Relaxed surfaces of BaTe3O9 (P21/m)

Miller indices refer to the conventional cell with roughly a = 8.7 Å, b = 7.3 Å, c = 7.0 Å, beta = 112.9°. A slab's termination, or an adsorbate's site, needn't be the most stable one. Unless it was free, the lattice is the bulk crystal's, which may come from another functional.

A (001) slab (4 Ba, 36 O and 12 Te atoms), relaxed in r2SCAN:
52
Lattice="7.3749 0 0 0 8.4733 0 0 0 28.1556" pbc="T T F"
O 5.531 4.312 7.797
Ba 1.844 4.304 8.563
O 3.923 2.795 9.458
O 7.139 2.795 9.458
Te 5.531 4.251 9.583
O 3.943 5.717 9.566
O 7.119 5.717 9.566
O 4.029 8.457 9.718
O 7.033 8.457 9.718
O 1.844 1.61 10.236
O 1.844 6.844 10.354
Te -0.001 1.529 10.849
Te 3.688 1.529 10.849
Te 3.693 6.982 10.955
Te 7.369 6.982 10.955
O 5.531 1.693 11.392
O 5.531 6.862 11.555
O 0.355 0.047 12.116
O 3.332 0.047 12.116
Te 1.844 4.333 12.162
O 0.343 2.722 12.281
O 3.345 2.722 12.281
O 0.311 5.742 12.372
O 3.376 5.742 12.372
Ba 5.531 4.138 13.73
O 1.844 4.099 13.946
O 5.531 1.463 14.21
Ba 1.844 1.424 14.426
O 3.999 8.293 15.783
O 7.064 8.293 15.783
O 4.03 2.84 15.874
O 7.032 2.84 15.874
Te 5.531 1.229 15.994
O 4.043 5.515 16.04
O 7.02 5.515 16.04
O 1.844 7.173 16.6
O 1.844 3.869 16.764
Te 0.006 7.053 17.2
Te 3.682 7.053 17.2
Te 0.001 4.032 17.306
Te 3.687 4.032 17.306
O 5.531 7.191 17.801
O 5.531 3.952 17.92
O 0.342 5.578 18.438
O 3.346 5.578 18.438
Te 1.844 1.311 18.573
O 0.255 8.318 18.589
O 3.432 8.318 18.589
O 0.236 2.767 18.698
O 3.452 2.767 18.698
Ba 5.531 1.258 19.593
O 1.844 1.25 20.359

A (001) slab (4 Ba, 36 O and 12 Te atoms), relaxed in r2SCAN:
52
Lattice="7.3749 0 0 0 8.4733 0 0 0 29.1275" pbc="T T F"
O 5.531 4.478 8.33
Ba 5.531 7.034 8.387
O 4.061 2.632 9.798
O 7.001 2.632 9.798
Te 5.531 4.028 10.093
O 4.063 5.776 10.124
O 6.999 5.776 10.124
O 4.022 8.369 10.192
O 7.04 8.369 10.192
O 1.844 1.506 10.664
O 1.844 6.848 10.975
Te 0.001 1.492 11.267
Te 3.686 1.492 11.267
Te -0.001 6.93 11.55
Te 3.688 6.93 11.55
O 5.531 1.576 11.849
O 5.531 6.945 12.181
O 0.351 0.065 12.594
O 3.336 0.065 12.594
Te 1.844 4.281 12.594
O 0.317 2.73 12.65
O 3.37 2.73 12.65
O 0.293 5.696 12.948
O 3.394 5.696 12.948
Ba 5.531 4.183 14.266
O 1.844 3.974 14.375
O 5.531 1.588 14.752
Ba 1.844 1.379 14.862
O 3.981 8.339 16.18
O 7.081 8.339 16.18
Te 5.531 1.281 16.534
O 4.005 2.831 16.477
O 7.057 2.831 16.477
O 4.038 5.497 16.533
O 7.024 5.497 16.533
O 1.844 7.089 16.947
O 1.844 3.986 17.279
Te 0.001 7.105 17.577
Te 3.687 7.105 17.577
Te 3.689 4.07 17.861
Te 7.374 4.07 17.861
O 5.531 7.187 18.152
O 5.531 4.056 18.464
O 0.335 5.666 18.936
O 3.352 5.666 18.936
Te 1.844 1.534 19.034
O 0.376 8.259 19.003
O 3.311 8.259 19.003
O 0.373 2.929 19.33
O 3.314 2.929 19.33
Ba 1.844 7.001 20.741
O 1.844 1.084 20.797

A (100) slab (4 Ba, 36 O and 12 Te atoms), relaxed in r2SCAN:
52
Lattice="6.9764 0 0 0 7.3749 0 0 0 33.3726" pbc="T T F"
Te 6.179 5.531 8.855
O 4.571 5.531 9.637
O 0.043 4.034 9.698
O 0.043 7.028 9.698
O 2.474 0.285 11.089
O 2.474 3.402 11.089
O 0.064 1.844 11.165
Te 0.736 0.067 11.474
Te 0.736 3.62 11.474
O 1.039 5.531 11.796
Ba 3.686 5.531 12.091
O 5.927 3.945 12.307
O 5.927 7.118 12.307
O 1.074 0.393 13.451
O 1.074 3.295 13.451
O 5.67 1.844 14.129
Te 6.319 0.013 14.198
Te 6.319 3.674 14.198
O 6.746 5.531 14.537
O 4.49 4.039 14.637
O 4.49 7.024 14.637
O 2.432 5.531 15.527
Ba 2.592 1.844 15.586
O 0.046 0.299 15.944
O 0.046 3.388 15.944
Te 4.146 5.531 16.107
Te 6.27 1.844 17.265
O 3.394 3.987 17.429
O 3.394 7.076 17.429
O 1.008 1.844 17.846
Ba 0.848 5.531 17.786
O 5.926 0.351 18.736
O 5.926 3.336 18.736
O 3.671 1.844 18.835
Te 4.097 3.701 19.175
O 4.746 5.531 19.244
Te 4.097 7.361 19.175
O 2.366 4.08 19.921
O 2.366 6.982 19.921
O 4.489 0.257 21.065
O 4.489 3.43 21.065
Ba 6.731 1.844 21.281
O 2.401 1.844 21.576
Te 2.704 3.755 21.899
Te 2.704 7.307 21.899
O 3.376 5.531 22.208
O 0.966 3.973 22.283
O 0.966 7.09 22.283
O 3.397 0.347 23.675
O 5.845 1.844 23.736
O 3.397 3.34 23.675
Te 4.237 1.844 24.517

A (101) slab (6 Ba, 54 O and 18 Te atoms), relaxed in r2SCAN:
78
Lattice="7.3749 0 0 0 13.031 0 0 0 29.005" pbc="T T F"
O 4.053 10.905 8.091
O 7.009 10.905 8.091
Te 1.844 9.176 9.229
O 4.063 0.508 9.328
O 6.999 0.508 9.328
O 1.844 11.701 9.308
Te 3.768 11.606 9.707
Te 7.295 11.606 9.707
O 5.531 5.397 9.848
O 1.844 7.439 9.837
Ba 1.844 4.995 10.297
O 3.971 3.138 10.43
O 7.091 3.138 10.43
O 0.421 9.767 10.448
O 3.266 9.767 10.448
O 1.844 1.741 10.541
O 5.531 11.231 10.512
Te 3.691 1.312 11.023
Te 7.371 1.312 11.023
Ba 5.531 8.15 11.029
Te 5.531 4.244 11.248
O 0.339 12.465 11.476
O 3.348 12.465 11.476
O 5.531 1.282 11.629
O 4.013 5.75 11.986
O 7.05 5.75 11.986
O 0.356 1.714 12.854
O 3.331 1.714 12.854
O 1.844 6.23 13.244
O 4.047 7.96 13.446
O 7.016 7.96 13.446
Te 1.844 3.098 13.496
Te 3.691 6.033 13.82
Te 7.371 6.033 13.82
O 5.531 12.739 14.033
Ba 1.844 12.524 14.059
O 5.531 5.716 14.34
O 0.282 4.266 14.414
O 3.405 4.266 14.414
O 3.97 10.54 14.591
O 7.093 10.54 14.591
O 1.844 9.089 14.665
Ba 5.531 2.282 14.946
O 1.844 2.067 14.972
Te 0.003 8.773 15.185
Te 3.684 8.773 15.185
Te 5.531 11.708 15.509
O 0.359 6.846 15.559
O 3.328 6.846 15.559
O 5.531 8.576 15.761
O 4.044 0.061 16.151
O 7.019 0.061 16.151
O 0.325 9.056 17.019
O 3.362 9.056 17.019
O 1.844 0.493 17.376
O 4.026 2.341 17.529
O 7.036 2.341 17.529
Te 1.844 10.562 17.757
Te 0.004 0.463 17.982
Te 3.683 0.463 17.982
Ba 1.844 6.656 17.976
O 5.531 0.034 18.464
O 1.844 3.574 18.493
O 4.109 5.039 18.557
O 6.954 5.039 18.557
O 0.284 11.667 18.575
O 3.403 11.667 18.575
Ba 5.531 9.811 18.708
O 5.531 7.367 19.168
O 1.844 9.409 19.157
Te 0.08 3.2 19.298
Te 3.607 3.2 19.298
O 0.376 1.267 19.677
O 3.312 1.267 19.677
O 5.531 3.104 19.697
Te 5.531 5.63 19.776
O 0.365 3.901 20.914
O 3.322 3.901 20.914

A (001) slab (6 Ba, 54 O and 18 Te atoms), relaxed in r2SCAN with the first 30 atoms held:
78
Lattice="7.3749 0 0 0 8.4733 0 0 0 34.4953" pbc="T T F"
Ba 5.531 4.149 13.754
O 1.844 4.051 13.916
O 5.531 1.511 14.24
Ba 1.844 1.413 14.402
O 3.974 8.331 15.759
O 7.089 8.331 15.759
O 4.027 2.849 15.919
O 7.035 2.849 15.919
Te 5.531 1.258 16.026
O 4.045 5.507 16.05
O 7.017 5.507 16.05
O 1.844 7.125 16.535
O 1.844 3.909 16.786
Te 0.003 7.075 17.155
Te 3.684 7.075 17.155
Te 3.691 4.049 17.341
Te 7.371 4.049 17.341
O 5.531 7.214 17.709
O 5.531 3.999 17.961
O 0.357 5.617 18.446
O 3.33 5.617 18.446
Te 1.844 1.392 18.469
O 0.339 8.274 18.576
O 3.348 8.274 18.576
O 0.286 2.792 18.736
O 3.401 2.792 18.736
Ba 5.531 1.237 20.094
O 1.844 1.139 20.256
O 5.531 7.073 20.579
Ba 1.844 6.975 20.742
O 5.531 4.284 7.781
Ba 1.844 4.272 8.542
O 3.925 2.76 9.435
O 7.137 2.76 9.435
Te 5.531 4.216 9.566
O 3.941 5.682 9.555
O 7.122 5.682 9.555
O 4.029 8.421 9.701
O 7.033 8.421 9.701
O 1.844 1.578 10.217
O 1.844 6.815 10.341
Te 3.69 1.497 10.829
Te 7.373 1.497 10.829
Te 3.693 6.95 10.942
Te 7.37 6.95 10.942
O 5.531 1.654 11.374
O 5.531 6.828 11.544
O 0.354 0.018 12.1
O 3.333 0.018 12.1
Te 1.844 4.297 12.133
O 0.34 2.696 12.256
O 3.348 2.696 12.256
O 0.315 5.711 12.36
O 3.372 5.711 12.36
O 4.003 5.413 22.136
O 7.06 5.413 22.136
O 4.027 8.427 22.24
O 7.035 8.427 22.24
O 4.041 2.632 22.395
O 7.021 2.632 22.395
Te 5.531 6.827 22.362
O 1.844 4.295 22.951
O 1.844 0.996 23.122
Te 0.005 4.174 23.554
Te 3.682 4.174 23.554
Te 0.002 1.153 23.666
Te 3.685 1.153 23.666
O 5.531 4.309 24.154
O 5.531 1.072 24.278
O 0.342 2.702 24.794
O 3.346 2.702 24.794
O 0.253 5.441 24.941
O 3.434 5.441 24.941
Te 1.844 6.907 24.929
O 0.238 8.364 25.06
O 3.449 8.364 25.06
Ba 5.531 6.851 25.953
O 1.844 6.839 26.715
